Relaxed structures: P-6m2 LiPd(0001) on P63/mmc Ti3Al(0001)

13 cells of LiPd(0001) on 3 of Ti3Al(0001), with [52-70] along [1-100]; the film is strained by −0.1% and −0.1% in the plane and +0.1% along its normal. The learned potential PET-MAD placed the film on the substrate, for up to three pairs of terminations. DFT then relaxed up to 6 Å on each side of the interface, with the rest of the substrate held and the rest of the film rigid, and the same atoms of each slab alone.

The interface (15 Al, 39 Li, 39 Pd and 45 Ti atoms), relaxed in r2SCAN+rVV10:
138
Lattice="0 9.9428 0 -8.6107 -4.9714 0 0 0 34.56" pbc="T T F"
Al -2.874 -1.66 6.516
Al -5.745 3.312 6.516
Al -0.004 3.312 6.516
Ti -5.744 -1.764 6.62
Ti -7.267 0.877 6.616
Ti -4.223 0.874 6.623
Ti -1.526 0.877 6.616
Ti -2.873 3.208 6.62
Ti -7.094 5.845 6.623
Ti -4.396 5.848 6.616
Ti -1.353 5.845 6.623
Ti -0.003 8.179 6.62
Ti -8.609 -3.287 8.845
Ti -7.195 -0.84 8.844
Ti -4.283 -0.839 8.847
Ti -1.455 -0.84 8.844
Ti -5.739 1.684 8.845
Ti -7.153 4.133 8.847
Ti -4.325 4.131 8.844
Ti -1.413 4.133 8.847
Ti -2.869 6.656 8.845
Al -5.74 -3.313 8.902
Al -2.869 1.658 8.902
Al 0.001 6.629 8.902
Ti -7.146 -4.126 11.186
Ti -5.74 -1.692 11.186
Al -2.87 -1.657 11.186
Ti -7.205 0.846 11.186
Ti -4.276 0.846 11.186
Ti -1.465 0.846 11.186
Al -5.74 3.314 11.186
Ti -2.87 3.28 11.186
Al 0 3.314 11.186
Ti -4.335 5.817 11.186
Ti -1.405 5.817 11.186
Ti 0 8.251 11.186
Ti -8.586 -3.293 13.519
Ti -7.181 -0.835 13.501
Ti -4.288 -0.836 13.494
Ti -1.467 -0.82 13.513
Ti -5.742 1.666 13.492
Al -2.865 1.673 13.489
Ti -7.157 4.118 13.511
Ti -4.328 4.117 13.51
Ti -1.402 4.136 13.518
Al -5.728 6.618 13.489
Al -0.008 6.628 13.491
Ti -2.869 6.658 13.514
Al -8.535 -1.646 15.717
Al -2.905 -1.601 15.723
Al -5.775 3.243 15.711
Ti -5.703 -1.711 15.772
Ti -7.228 0.835 15.783
Ti -4.285 0.869 15.771
Ti -1.446 0.932 15.773
Ti -2.833 3.316 15.79
Ti -7.086 5.75 15.781
Ti -4.314 5.765 15.777
Ti -1.431 5.852 15.792
Ti -0.082 8.265 15.768
Pd -6.88 -1.16 17.898
Pd -4.131 -0.5 17.881
Pd -6.058 1.514 17.903
Pd -0.931 2.984 17.9
Pd -5.438 4.252 17.893
Pd -2.829 4.929 17.916
Pd -2.103 7.527 17.89
Pd -3.497 2.2 17.963
Pd -0.141 5.679 17.974
Pd -4.836 6.891 17.961
Pd -7.536 -3.802 18.107
Pd -1.495 0.201 18.06
Pd -7.996 3.41 18.062
Li -7.946 -2.296 20.114
Li -5.325 -1.571 20.077
Li -2.642 -0.882 20.098
Li -7.208 0.38 20.084
Li -4.567 1.034 20.083
Li -1.927 1.82 20.084
Li -6.511 3.012 20.106
Li -3.919 3.754 20.079
Li -1.291 4.535 20.085
Li -8.564 4.902 20.148
Li -5.935 5.683 20.094
Li -3.279 6.431 20.08
Li -0.608 7.227 20.087
Pd -7.468 -3.867 22.127
Pd -6.81 -1.196 22.121
Pd -4.154 -0.442 22.121
Pd -1.512 0.321 22.125
Pd -6.133 1.479 22.117
Pd -3.495 2.239 22.112
Pd -0.852 3.006 22.126
Pd -8.117 3.383 22.129
Pd -5.474 4.161 22.122
Pd -2.831 4.919 22.115
Pd -0.177 5.681 22.113
Pd -4.816 6.838 22.112
Pd -2.164 7.59 22.12
Li -7.904 -2.349 24.172
Li -5.255 -1.584 24.172
Li -2.605 -0.819 24.172
Li -7.242 0.328 24.172
Li -4.592 1.093 24.172
Li -1.943 1.858 24.172
Li -6.579 3.005 24.172
Li -3.93 3.77 24.172
Li -1.28 4.535 24.172
Li -8.566 4.917 24.172
Li -5.917 5.682 24.172
Li -3.267 6.447 24.172
Li -0.618 7.212 24.172
Pd -7.457 -3.877 26.229
Pd -6.795 -1.2 26.229
Pd -4.146 -0.435 26.229
Pd -1.496 0.33 26.229
Pd -6.133 1.477 26.229
Pd -3.483 2.242 26.229
Pd -0.834 3.006 26.229
Pd -8.12 3.389 26.229
Pd -5.47 4.154 26.229
Pd -2.821 4.919 26.229
Pd -0.171 5.683 26.229
Pd -4.808 6.831 26.229
Pd -2.159 7.596 26.229
Li -7.899 -2.349 28.138
Li -5.249 -1.585 28.138
Li -2.6 -0.82 28.138
Li -7.236 0.327 28.138
Li -4.587 1.092 28.138
Li -1.937 1.857 28.138
Li -6.574 3.004 28.138
Li -3.924 3.769 28.138
Li -1.275 4.534 28.138
Li -8.561 4.917 28.138
Li -5.911 5.681 28.138
Li -3.262 6.446 28.138
Li -0.613 7.211 28.138

The strained slab of P-6m2 LiPd(0001) alone (39 Li and 39 Pd atoms), relaxed in r2SCAN+rVV10:
78
Lattice="0 9.9428 0 -8.6107 -4.9714 0 0 0 24" pbc="T T F"
Pd -7.457 -3.879 6.932
Pd -6.795 -1.202 6.931
Pd -4.145 -0.438 6.931
Pd -1.496 0.327 6.932
Pd -6.132 1.475 6.931
Pd -3.483 2.239 6.931
Pd -0.833 3.004 6.931
Pd -8.119 3.387 6.932
Pd -5.469 4.152 6.931
Pd -2.82 4.916 6.931
Pd -0.171 5.681 6.931
Pd -4.808 6.828 6.931
Pd -2.158 7.593 6.931
Li -7.901 -2.35 8.918
Li -5.254 -1.588 8.917
Li -2.604 -0.825 8.918
Li -7.238 0.329 8.917
Li -4.587 1.089 8.917
Li -1.938 1.854 8.917
Li -6.573 3.003 8.917
Li -3.923 3.765 8.917
Li -1.276 4.534 8.917
Li -8.563 4.914 8.919
Li -5.913 5.678 8.918
Li -3.265 6.443 8.917
Li -0.615 7.21 8.917
Pd -7.46 -3.877 11.033
Pd -6.798 -1.2 11.034
Pd -4.149 -0.435 11.034
Pd -1.499 0.329 11.033
Pd -6.136 1.477 11.033
Pd -3.486 2.241 11.033
Pd -0.837 3.006 11.034
Pd -8.123 3.389 11.033
Pd -5.473 4.154 11.033
Pd -2.824 4.918 11.034
Pd -0.174 5.683 11.034
Pd -4.811 6.831 11.034
Pd -2.161 7.595 11.034
Li -7.897 -2.349 13.062
Li -5.247 -1.584 13.062
Li -2.598 -0.819 13.062
Li -7.235 0.328 13.062
Li -4.585 1.093 13.062
Li -1.936 1.858 13.062
Li -6.572 3.005 13.062
Li -3.923 3.77 13.062
Li -1.273 4.535 13.062
Li -8.559 4.917 13.062
Li -5.91 5.682 13.062
Li -3.26 6.447 13.062
Li -0.611 7.212 13.062
Pd -7.45 -3.877 15.119
Pd -6.788 -1.2 15.119
Pd -4.138 -0.436 15.119
Pd -1.489 0.329 15.119
Pd -6.126 1.477 15.119
Pd -3.476 2.241 15.119
Pd -0.827 3.006 15.119
Pd -8.113 3.389 15.119
Pd -5.463 4.154 15.119
Pd -2.814 4.918 15.119
Pd -0.164 5.683 15.119
Pd -4.801 6.83 15.119
Pd -2.151 7.595 15.119
Li -7.891 -2.35 17.028
Li -5.242 -1.585 17.028
Li -2.593 -0.82 17.028
Li -7.229 0.327 17.028
Li -4.58 1.092 17.028
Li -1.93 1.857 17.028
Li -6.567 3.004 17.028
Li -3.917 3.769 17.028
Li -1.268 4.534 17.028
Li -8.554 4.916 17.028
Li -5.904 5.681 17.028
Li -3.255 6.446 17.028
Li -0.606 7.211 17.028
